Relaxed structures: P63/mmc PtSb(10-10) on Fm-3m SrO(100)

6 cells of PtSb(10-10) on 10 of SrO(100), with [1-210] along [01-3]; the film is strained by −1.7% and −2.1% in the plane and +2.1% along its normal. The learned potential PET-MAD placed the film on the substrate, for up to three pairs of terminations. DFT then relaxed up to 6 Å on each side of the interface, with the rest of the substrate held and the rest of the film rigid, and the same atoms of each slab alone.

The interface (70 O, 48 Pt, 48 Sb and 70 Sr atoms), relaxed in r2SCAN+rVV10:
236
Lattice="3.6408 7.2816 0 -14.5632 7.2816 0 0 0 46.08" pbc="T T F"
Sr 0 0 7.104
Sr -7.282 3.641 7.104
Sr -3.641 3.641 7.104
Sr 0 3.641 7.104
Sr -10.923 7.282 7.104
Sr -7.282 7.282 7.104
Sr -3.641 7.282 7.104
Sr 0 7.282 7.104
Sr -10.923 10.922 7.104
Sr -7.282 10.922 7.104
O -1.821 1.816 7.175
O -9.103 5.457 7.175
O -5.462 5.457 7.175
O -1.822 5.457 7.175
O 1.819 5.457 7.175
O -12.744 9.098 7.175
O -9.103 9.098 7.175
O -5.462 9.098 7.175
O -1.822 9.098 7.175
O -9.103 12.738 7.175
O -0.001 0.001 9.656
Sr -1.82 1.822 9.654
O -7.283 3.642 9.656
O -3.642 3.642 9.656
O -0.001 3.642 9.656
Sr -9.102 5.463 9.654
Sr -5.461 5.463 9.654
Sr -1.82 5.463 9.654
Sr 1.821 5.463 9.654
O -10.924 7.283 9.656
O -7.283 7.283 9.656
O -3.642 7.283 9.656
O -0.001 7.283 9.656
Sr -12.742 9.104 9.654
Sr -9.102 9.104 9.654
Sr -5.461 9.104 9.654
Sr -1.82 9.104 9.654
O -10.924 10.924 9.656
O -7.283 10.924 9.656
Sr -9.102 12.744 9.654
Sr 0 0 12.236
O -1.82 1.82 12.236
Sr -7.282 3.641 12.236
Sr -3.641 3.641 12.236
Sr 0 3.641 12.236
O -9.102 5.461 12.236
O -5.461 5.461 12.236
O -1.82 5.461 12.236
O 1.82 5.461 12.236
Sr -10.922 7.282 12.236
Sr -7.282 7.282 12.236
Sr -3.641 7.282 12.236
Sr 0 7.282 12.236
O -12.743 9.102 12.236
O -9.102 9.102 12.236
O -5.461 9.102 12.236
O -1.82 9.102 12.236
Sr -10.922 10.922 12.236
Sr -7.282 10.922 12.236
O -9.102 12.743 12.236
O 0 0 14.81
Sr -1.82 1.82 14.81
O -7.282 3.641 14.81
O -3.641 3.641 14.81
O 0 3.641 14.81
Sr -9.102 5.461 14.81
Sr -5.461 5.461 14.81
Sr -1.82 5.461 14.81
Sr 1.82 5.461 14.81
O -10.922 7.282 14.81
O -7.282 7.282 14.81
O -3.641 7.282 14.81
O 0 7.282 14.81
Sr -12.743 9.102 14.81
Sr -9.102 9.102 14.81
Sr -5.461 9.102 14.81
Sr -1.82 9.102 14.81
O -10.922 10.922 14.81
O -7.282 10.922 14.81
Sr -9.102 12.743 14.81
Sr 0 0 17.385
O -1.82 1.82 17.385
Sr -7.282 3.641 17.385
Sr -3.641 3.641 17.385
Sr 0 3.641 17.385
O -9.102 5.461 17.385
O -5.461 5.461 17.385
O -1.82 5.461 17.385
O 1.82 5.461 17.385
Sr -10.922 7.282 17.385
Sr -7.282 7.282 17.385
Sr -3.641 7.282 17.385
Sr 0 7.282 17.385
O -12.743 9.102 17.385
O -9.102 9.102 17.385
O -5.461 9.102 17.385
O -1.82 9.102 17.385
Sr -10.922 10.922 17.385
Sr -7.282 10.922 17.385
O -9.102 12.743 17.385
Sr -5.464 5.455 19.893
O -10.912 7.276 19.95
Sr -12.738 9.103 19.941
O -0.005 0.003 19.977
Sr -1.811 1.801 19.959
O -0.003 3.643 19.95
O -7.24 3.667 20.032
O -3.686 3.665 20.043
Sr -1.825 5.445 19.958
Sr -9.084 5.475 19.963
Sr 1.85 5.465 19.962
O -7.231 7.248 20.038
O -3.677 7.243 20.02
O -0.007 7.282 19.982
Sr -9.109 9.11 19.96
Sr -5.469 9.085 19.975
Sr -1.81 9.112 19.981
O -10.915 10.916 19.978
O -7.268 10.915 19.964
Sr -9.128 12.735 19.95
O -1.817 1.801 22.417
Sr 0.049 3.651 22.446
O -1.855 5.442 22.397
O -9.054 5.467 22.405
O 1.828 5.464 22.436
Sr -10.974 7.268 22.448
O -12.736 9.102 22.385
O -9.091 9.107 22.418
O -5.455 9.074 22.424
O -1.826 9.104 22.435
O -9.101 12.732 22.406
Sr -0.006 7.252 22.522
Sr -7.271 10.95 22.472
Sr -14.539 7.297 22.609
Sr -3.551 7.301 22.557
Sr -10.919 10.901 22.632
Sr -3.743 10.869 22.605
Sr -3.517 3.522 22.673
Sr -7.39 7.389 22.706
O -5.438 5.423 23.355
Sb -5.338 5.33 25.383
Sb -3.476 8.949 25.535
Sb -0.461 2.819 25.622
Sb 1.407 6.459 25.564
Sb -10.133 7.746 25.635
Sb -8.386 11.386 25.613
Pt -5 2.878 26.712
Pt -7.421 4.08 26.699
Pt -3.178 6.532 26.703
Pt -5.607 7.713 26.718
Pt -0.157 0.408 26.781
Pt -2.582 1.645 26.789
Pt 1.668 4.068 26.796
Pt -9.856 5.295 26.797
Pt -0.756 5.282 26.778
Pt -12.278 6.514 26.812
Pt -8.024 8.935 26.795
Pt -10.464 10.158 26.802
Sb -1.077 7.73 27.846
Sb -2.893 4.099 27.865
Sb -7.718 6.489 27.88
Sb -12.598 8.932 27.889
Sb -5.879 10.135 27.854
Sb -10.768 12.572 27.904
Sb -6.204 3.476 29.108
Sb -4.391 7.105 29.109
Sb -1.377 1.043 29.158
Sb 0.442 4.689 29.156
Sb -11.053 5.891 29.167
Sb -9.232 9.533 29.167
Pt 0.765 2.25 30.346
Pt -1.679 3.475 30.318
Pt -6.518 5.897 30.349
Pt -8.93 7.102 30.335
Pt -11.373 8.327 30.35
Pt -2.259 8.321 30.302
Pt -4.694 9.54 30.317
Pt -4.085 4.686 30.352
Pt 2.589 5.889 30.359
Pt 0.151 7.105 30.361
Pt -7.111 10.749 30.353
Pt -9.552 11.968 30.358
Sb -3.783 2.254 31.607
Sb -8.638 4.681 31.607
Sb -1.963 5.895 31.607
Sb -13.492 7.108 31.607
Sb -6.817 8.322 31.607
Sb -11.672 10.749 31.607
Sb -0.446 2.861 32.772
Sb -5.3 5.288 32.772
Sb 1.374 6.501 32.772
Sb -10.155 7.715 32.772
Sb -3.48 8.929 32.772
Sb -8.334 11.356 32.772
Pt -0.144 0.435 34.016
Pt -2.567 1.645 34.014
Pt -4.998 2.862 34.016
Pt -7.421 4.072 34.014
Pt 1.677 4.075 34.016
Pt -9.852 5.289 34.016
Pt -0.747 5.285 34.014
Pt -12.276 6.499 34.014
Pt -3.178 6.503 34.016
Pt -5.601 7.713 34.014
Pt -8.032 8.93 34.016
Pt -10.455 10.14 34.014
Sb -2.873 4.073 35.238
Sb -7.727 6.5 35.238
Sb -1.052 7.714 35.238
Sb -12.582 8.927 35.238
Sb -5.907 10.141 35.238
Sb -10.761 12.568 35.238
Sb -1.354 1.036 36.462
Sb -6.208 3.463 36.462
Sb 0.466 4.677 36.462
Sb -11.063 5.891 36.462
Sb -4.388 7.104 36.462
Sb -9.242 9.532 36.462
Pt 0.776 2.244 37.588
Pt -1.664 3.465 37.584
Pt -4.079 4.672 37.588
Pt -6.518 5.892 37.584
Pt 2.596 5.885 37.588
Pt -8.933 7.099 37.588
Pt 0.157 7.106 37.584
Pt -11.372 8.319 37.584
Pt -2.258 8.312 37.588
Pt -4.698 9.533 37.584
Pt -7.113 10.74 37.588
Pt -9.552 11.96 37.584
Sb -3.779 2.248 38.854
Sb -8.634 4.675 38.854
Sb -1.959 5.889 38.854
Sb -13.488 7.103 38.854
Sb -6.813 8.316 38.854
Sb -11.668 10.743 38.854

The strained slab of P63/mmc PtSb(10-10) alone (48 Pt and 48 Sb atoms), relaxed in r2SCAN+rVV10:
96
Lattice="3.6408 7.2816 0 -14.5632 7.2816 0 0 0 26.88" pbc="T T F"
Sb -0.438 2.849 6.798
Sb -5.293 5.276 6.798
Sb 1.382 6.49 6.798
Sb -10.147 7.703 6.798
Sb -3.472 8.917 6.798
Sb -8.326 11.344 6.798
Pt -0.142 0.425 8.034
Pt -2.555 1.631 8.034
Pt -4.996 2.852 8.034
Pt -7.409 4.059 8.034
Pt 1.679 4.066 8.034
Pt -9.85 5.279 8.034
Pt -0.734 5.272 8.034
Pt -12.264 6.486 8.034
Pt -3.176 6.493 8.034
Pt -5.589 7.7 8.034
Pt -8.03 8.92 8.034
Pt -10.443 10.127 8.034
Sb -2.865 4.062 9.108
Sb -7.72 6.49 9.108
Sb -1.045 7.703 9.108
Sb -12.574 8.917 9.108
Sb -5.899 10.13 9.108
Sb -10.754 12.558 9.108
Sb -1.348 1.029 10.403
Sb -6.202 3.456 10.403
Sb 0.473 4.67 10.403
Sb -11.057 5.883 10.403
Sb -4.382 7.097 10.403
Sb -9.236 9.524 10.403
Pt 0.782 2.239 11.589
Pt -1.659 3.46 11.586
Pt -4.072 4.667 11.589
Pt -6.513 5.887 11.586
Pt 2.602 5.88 11.589
Pt -8.927 7.094 11.589
Pt 0.162 7.101 11.586
Pt -11.368 8.314 11.586
Pt -2.252 8.307 11.589
Pt -4.693 9.528 11.586
Pt -7.106 10.735 11.589
Pt -9.547 11.955 11.586
Sb -3.776 2.243 12.857
Sb -8.63 4.67 12.857
Sb -1.955 5.884 12.857
Sb -13.485 7.097 12.857
Sb -6.81 8.311 12.857
Sb -11.664 10.738 12.857
Sb -0.438 2.85 14.022
Sb -5.293 5.277 14.022
Sb 1.382 6.49 14.022
Sb -10.147 7.704 14.022
Sb -3.472 8.918 14.022
Sb -8.327 11.345 14.022
Pt -0.136 0.424 15.266
Pt -2.559 1.634 15.264
Pt -4.99 2.851 15.266
Pt -7.414 4.061 15.264
Pt 1.685 4.064 15.266
Pt -9.845 5.278 15.266
Pt -0.739 5.274 15.264
Pt -12.268 6.488 15.264
Pt -3.17 6.492 15.266
Pt -5.593 7.702 15.264
Pt -8.024 8.919 15.266
Pt -10.448 10.129 15.264
Sb -2.865 4.062 16.488
Sb -7.72 6.489 16.488
Sb -1.045 7.702 16.488
Sb -12.574 8.916 16.488
Sb -5.899 10.13 16.488
Sb -10.754 12.557 16.488
Sb -1.347 1.025 17.712
Sb -6.201 3.453 17.712
Sb 0.474 4.666 17.712
Sb -11.055 5.88 17.712
Sb -4.38 7.093 17.712
Sb -9.235 9.521 17.712
Pt 0.783 2.233 18.838
Pt -1.656 3.454 18.834
Pt -4.071 4.661 18.838
Pt -6.51 5.881 18.834
Pt 2.604 5.874 18.838
Pt -8.925 7.088 18.838
Pt 0.164 7.095 18.834
Pt -11.365 8.308 18.834
Pt -2.251 8.301 18.838
Pt -4.69 9.522 18.834
Pt -7.105 10.729 18.838
Pt -9.544 11.949 18.834
Sb -3.772 2.237 20.104
Sb -8.626 4.664 20.104
Sb -1.951 5.878 20.104
Sb -13.48 7.092 20.104
Sb -6.806 8.305 20.104
Sb -11.66 10.732 20.104
